Relaxed crystal structures

Li8Fe4O11 (P1), relaxed in r2SCAN:
{"group": "P1", "cell": {"a": 5.003, "b": 5.051, "c": 8.779, "alpha": 73.8, "beta": 83.49, "gamma": 79.19}, "sites": [["Li", "1a", 0, 0, 0], ["Li", "1a", -0.0049, 0.5507, 0.3963], ["Li", "1a", 0.0157, 0.2709, 0.7092], ["Li", "1a", 0.259, 0.0173, 0.4753], ["Li", "1a", 0.4792, 0.4411, 0.5371], ["Li", "1a", 0.5018, 0.1065, 0.8754], ["Li", "1a", 0.5572, 0.7643, 0.2039], ["Li", "1a", 0.7603, 0.5369, 0.959], ["Fe", "1a", 0.2554, 0.6894, 0.7852], ["Fe", "1a", 0.2645, 0.4121, 0.1152], ["Fe", "1a", 0.7256, 0.1925, 0.2979], ["Fe", "1a", 0.7599, 0.8443, 0.6239], ["O", "1a", 0.118, 0.6387, 0.586], ["O", "1a", 0.1513, 0.3543, 0.9171], ["O", "1a", 0.3635, 0.7545, 0.0118], ["O", "1a", 0.3671, 0.3941, 0.3304], ["O", "1a", 0.3797, 0.0202, 0.6792], ["O", "1a", 0.5993, 0.5048, 0.7478], ["O", "1a", 0.6325, 0.1511, 0.1073], ["O", "1a", 0.6501, 0.8411, 0.4049], ["O", "1a", 0.8558, 0.2044, 0.4821], ["O", "1a", 0.8884, 0.493, 0.1862], ["O", "1a", 0.9061, 0.8928, 0.8191]]}

Li5Cu2Fe5O12 (C2), relaxed in r2SCAN:
{"group": "C2", "cell": {"a": 5.339, "b": 8.621, "c": 9.638, "beta": 95.46}, "sites": [["Li", "2a", 0, 0, 0], ["Li", "4c", 0.2178, 0.8298, 0.2351], ["Li", "4c", 0.2323, 0.5102, 0.2332], ["Cu", "2a", 0, 0.6716, 0], ["Cu", "2b", 0, 0.1673, 0.5], ["Fe", "2a", 0, 0.3343, 0], ["Fe", "2b", 0, 0.4999, 0.5], ["Fe", "2b", 0, 0.8334, 0.5], ["Fe", "4c", 0.2388, 0.1638, 0.2388], ["O", "4c", 0.077, 0.6668, 0.3666], ["O", "4c", 0.0868, 0.1769, 0.8631], ["O", "4c", 0.1206, 0.5055, 0.8797], ["O", "4c", 0.1427, 0.8294, 0.8826], ["O", "4c", 0.1448, 0.004, 0.3873], ["O", "4c", 0.1489, 0.3301, 0.3907]]}

Li2FeTiO4 (Cm), relaxed in r2SCAN:
{"group": "Cm", "cell": {"a": 9.557, "b": 3.935, "c": 4.135, "beta": 113.92}, "sites": [["Li", "2a", 0, 0, 0], ["Li", "2a", 0.2925, 0, 0.8158], ["Fe", "2a", 0.5237, 0, 0.5163], ["Ti", "2a", 0.7474, 0, 0.287], ["O", "2a", 0.2584, 0, 0.2762], ["O", "2a", 0.5252, 0, 0.0235], ["O", "2a", 0.7581, 0, 0.7708], ["O", "2a", 0.9788, 0, 0.4811]]}

Li2FeTiO4 (Cm), relaxed in HSE06:
{"group": "Cm", "cell": {"a": 9.759, "b": 3.919, "c": 4.243, "beta": 115.3}, "sites": [["Li", "2a", 0, 0, 0], ["Li", "2a", 0.2935, 0, 0.8224], ["Fe", "2a", 0.5102, 0, 0.508], ["Ti", "2a", 0.7416, 0, 0.2947], ["O", "2a", 0.2478, 0, 0.2532], ["O", "2a", 0.526, 0, 0.0219], ["O", "2a", 0.7506, 0, 0.7362], ["O", "2a", 0.9611, 0, 0.4544]]}

Li5Fe5Cr2O12 (C2), relaxed in r2SCAN:
{"group": "C2", "cell": {"a": 5.056, "b": 8.837, "c": 9.704, "beta": 100.41}, "sites": [["Li", "2a", 0, 0, 0], ["Li", "4c", 0.2428, 0.0036, 0.7607], ["Li", "4c", 0.2457, 0.8331, 0.2424], ["Fe", "2a", 0, 0.336, 0], ["Fe", "2b", 0, 0.5004, 0.5], ["Fe", "2b", 0, 0.8448, 0.5], ["Fe", "4c", 0.2498, 0.6607, 0.7567], ["Cr", "2a", 0, 0.6723, 0], ["Cr", "2b", 0, 0.1736, 0.5], ["O", "4c", 0.1163, 0.5103, 0.8795], ["O", "4c", 0.1139, 0.0107, 0.3782], ["O", "4c", 0.1324, 0.1764, 0.8814], ["O", "4c", 0.1292, 0.6731, 0.3835], ["O", "4c", 0.1207, 0.3272, 0.3776], ["O", "4c", 0.1292, 0.8271, 0.8791]]}

Li5Ni2Fe5O12 (C2), relaxed in r2SCAN:
{"group": "C2", "cell": {"a": 5.076, "b": 8.758, "c": 9.722, "beta": 99.91}, "sites": [["Li", "2a", 0, 0, 0], ["Li", "4c", 0.2368, 0.8338, 0.2402], ["Li", "4c", 0.2481, 0.5059, 0.2417], ["Ni", "2a", 0, 0.6721, 0], ["Ni", "2b", 0, 0.1696, 0.5], ["Fe", "2a", 0, 0.3482, 0], ["Fe", "2b", 0, 0.4985, 0.5], ["Fe", "2b", 0, 0.8375, 0.5], ["Fe", "4c", 0.2372, 0.1637, 0.2345], ["O", "4c", 0.1066, 0.6691, 0.3777], ["O", "4c", 0.1169, 0.1768, 0.8747], ["O", "4c", 0.1261, 0.5055, 0.8764], ["O", "4c", 0.134, 0.0051, 0.3787], ["O", "4c", 0.1358, 0.335, 0.3818], ["O", "4c", 0.1424, 0.8297, 0.8752]]}

Li5Fe5Ti2O12 (P1), relaxed in r2SCAN:
{"group": "P1", "cell": {"a": 5.082, "b": 5.104, "c": 9.744, "alpha": 85.17, "beta": 79.54, "gamma": 60.78}, "sites": [["Li", "1a", 0, 0, 0], ["Li", "1a", 0.0781, 0.3192, 0.7494], ["Li", "1a", 0.2468, 0.0062, 0.2354], ["Li", "1a", 0.5959, 0.3115, 0.2362], ["Li", "1a", 0.759, 0.9858, 0.7503], ["Fe", "1a", 0.3401, 0.3292, 0.9874], ["Fe", "1a", 0.3999, 0.6578, 0.7632], ["Fe", "1a", 0.4981, 0.0053, 0.4958], ["Fe", "1a", 0.8379, 0.3251, 0.4938], ["Fe", "1a", 0.9202, 0.6611, 0.26], ["Ti", "1a", 0.1843, 0.6674, 0.491], ["Ti", "1a", 0.6794, 0.6572, 0.0069], ["O", "1a", 0.0269, 0.6599, 0.8786], ["O", "1a", 0.1343, 0.9766, 0.6235], ["O", "1a", 0.2332, 0.3311, 0.3767], ["O", "1a", 0.3135, 0.6435, 0.1139], ["O", "1a", 0.397, 0.9739, 0.8787], ["O", "1a", 0.4434, 0.3612, 0.6246], ["O", "1a", 0.535, 0.6643, 0.37], ["O", "1a", 0.6267, 0.9774, 0.1155], ["O", "1a", 0.7101, 0.349, 0.8781], ["O", "1a", 0.8044, 0.6675, 0.6058], ["O", "1a", 0.9017, 0.9947, 0.3739], ["O", "1a", 0.9526, 0.348, 0.1182]]}

Li5Fe3Ti2O10 (P1), relaxed in r2SCAN:
{"group": "P1", "cell": {"a": 5.086, "b": 5.121, "c": 7.795, "alpha": 70.56, "beta": 71.57, "gamma": 80.09}, "sites": [["Li", "1a", 0, 0, 0], ["Li", "1a", 0.014, 0.3782, 0.1899], ["Li", "1a", 0.0178, 0.8212, 0.387], ["Li", "1a", 0.0389, 0.2013, 0.5764], ["Li", "1a", 0.5153, 0.0978, 0.2924], ["Fe", "1a", 0.01, 0.6063, 0.7863], ["Fe", "1a", 0.5102, 0.3068, 0.8926], ["Fe", "1a", 0.532, 0.8842, 0.6902], ["Ti", "1a", 0.4911, 0.7133, 0.101], ["Ti", "1a", 0.54, 0.4855, 0.4827], ["O", "1a", 0.2729, 0.0342, 0.1353], ["O", "1a", 0.277, 0.8229, 0.5529], ["O", "1a", 0.2703, 0.6573, 0.9488], ["O", "1a", 0.2906, 0.2634, 0.7252], ["O", "1a", 0.2982, 0.4623, 0.3335], ["O", "1a", 0.7353, 0.734, 0.2472], ["O", "1a", 0.7458, 0.938, 0.8584], ["O", "1a", 0.756, 0.1604, 0.4487], ["O", "1a", 0.7703, 0.5413, 0.6267], ["O", "1a", 0.7576, 0.3767, 0.0259]]}

LiFeF3 (Cmc21), relaxed in r2SCAN:
{"group": "Cmc2_1", "cell": {"a": 3.248, "b": 13.897, "c": 4.893}, "sites": [["Li", "4a", 0, 0.0457, 0], ["Fe", "4a", 0, 0.3323, 0.0238], ["F", "4a", 0, 0.0864, 0.3637], ["F", "4a", 0, 0.2435, 0.7054], ["F", "4a", 0, 0.4212, 0.335]]}

Li4MnFe3(BO3)4 (P1), relaxed in r2SCAN:
{"group": "P1", "cell": {"a": 5.148, "b": 5.169, "c": 9.91, "alpha": 87.85, "beta": 91.7, "gamma": 119.49}, "sites": [["Li", "1a", 0, 0, 0], ["Li", "1a", 0.0104, 0.9562, 0.4993], ["Li", "1a", 0.3284, 0.3091, 0.2568], ["Li", "1a", 0.3348, 0.3314, 0.7529], ["Mn", "1a", 0.3399, 0.668, 0.9741], ["Fe", "1a", 0.6663, 1.019, 0.7025], ["Fe", "1a", 0.6713, 0.2769, 0.4902], ["Fe", "1a", 0.9803, 0.6357, 0.2268], ["B", "1a", 0.3321, 0.6135, 0.4682], ["B", "1a", 0.6679, 0.974, 0.2232], ["B", "1a", 0.6673, 0.3246, 0.9645], ["B", "1a", 1.0049, 0.684, 0.7167], ["O", "1a", 0.0196, 0.9554, 0.7038], ["O", "1a", 0.0756, 0.6348, 0.4473], ["O", "1a", 0.2577, 0.6631, 0.7468], ["O", "1a", 0.3229, 0.3456, 0.4574], ["O", "1a", 0.3908, 0.303, 0.9538], ["O", "1a", 0.4111, 0.7101, 0.1952], ["O", "1a", 0.6009, 0.8642, 0.496], ["O", "1a", 0.6512, 0.22, 0.26], ["O", "1a", 0.7013, 0.0845, 0.9319], ["O", "1a", 0.7313, 0.431, 0.6945], ["O", "1a", 0.912, 0.586, 0.0066], ["O", "1a", 0.9443, -0.0056, 0.209]]}

Li3Fe3OF7 (Cc), relaxed in r2SCAN:
{"group": "Cc", "cell": {"a": 10.411, "b": 6.002, "c": 10.437, "beta": 109.28}, "sites": [["Li", "4a", 0, 0.0039, 0], ["Li", "4a", 0.1818, 0.2658, 0.8164], ["Li", "4a", 0.3097, 0.2519, 0.1879], ["Fe", "4a", 0.0017, 0.4981, 0.495], ["Fe", "4a", 0.0027, 0.2427, 0.2554], ["Fe", "4a", 0.2373, 0.2624, 0.4911], ["O", "4a", 0.1108, 0.466, 0.3772], ["F", "4a", 0.1159, 0.2431, 0.1206], ["F", "4a", 0.1172, 0.0133, 0.8849], ["F", "4a", 0.1157, 0.2363, 0.6231], ["F", "4a", 0.37, 0.0176, 0.6094], ["F", "4a", 0.3754, 0.2532, 0.3819], ["F", "4a", 0.3777, 0.2694, 0.8833], ["F", "4a", 0.3812, 0.4812, 0.6279]]}
